Crystal record: Cs4Co2Se3SF2 (Cm)

Cs4Co2Se3SF2 was derived from Cs2CoS2F (P-3m1; itself a constructed crystal) by replacing 75% of the S by Se in an ordered pattern.

Our DFT code relaxed the cell in HSE06, with our DFT code's soft PAW datasets, plane waves to 420 eV, Gaussian smearing of 0.02 eV. That geometry also served for G0W0@PBEsol (VASP). A copy was also relaxed with r2SCAN (our DFT code).

Computing times, on virtual CPUs of a shared AMD EPYC server
Method | k-points | One run
HSE06 (our DFT code) | 7×7×7 | 2.4 min on 16 CPUs
r2SCAN (our DFT code) | 7×7×7 | 5.3 min on 2 CPUs
r2SCAN+rVV10 (our DFT code) | 7×7×7 | 2.4 min on 2 CPUs
DD-r2SCANH+SOC (our DFT code) | 4×4×4 | 12 min on 16 CPUs
G0W0@PBEsol (VASP) | 3×3×3 | not given
One run is the wall time to compute the 12-atom cell from scratch, at fixed geometry with those k-points, plus any analysis of its bands, orbitals and charges, which differs between methods. One run of DD-r2SCANH+SOC (our DFT code) leaves out the run for its permittivity.

The G0W0@PBEsol k-mesh misses a band edge, which was reached by a step of 0.20 eV along the r2SCAN bands. The properties listed below are for a state with no moment on Co. The formation energy's elemental references include the S8 molecule.

The crystal is monoclinic (Cm). Its primitive cell in POSCAR format:
Cs4Co2Se3SF2
1.0
-1.8883 3.2706 0
-5.6635 -3.2698 -0.0053
3.7838 0.0042 11.5911
F Se S Co Cs
2 3 1 2 4
Direct
0.2508 0.2515 0.5017
0.7483 0.7467 0.4965
0.9509 0.2835 0.9018
0.4524 0.7872 0.9048
0.0515 0.7181 0.1029
0.5485 0.2173 0.0971
0.0024 0.008 0.0047
0.5016 0.4969 0.0032
0.6665 0.0031 0.3331
0.1623 0.4898 0.3246
0.3317 0.9966 0.6634
0.833 0.5012 0.6661

Method | Band gap (eV) | Formation energy (eV/atom) | Volume per atom (Å³)
HSE06 | 1.85 | −1.272 | 23.85
G0W0@PBEsol | 1.22 | n/a | n/a
r2SCAN | 1.16 | −1.343 | 23.85

In HSE06 the gap is indirect.

At 0 K, PBEsol in our DFT code finds no imaginary vibration at the zone centre. Its HSE06 energy of mixing from Cs2CoS2F and Cs2CoSe2F in the P-3m1 structure is +4 meV/atom.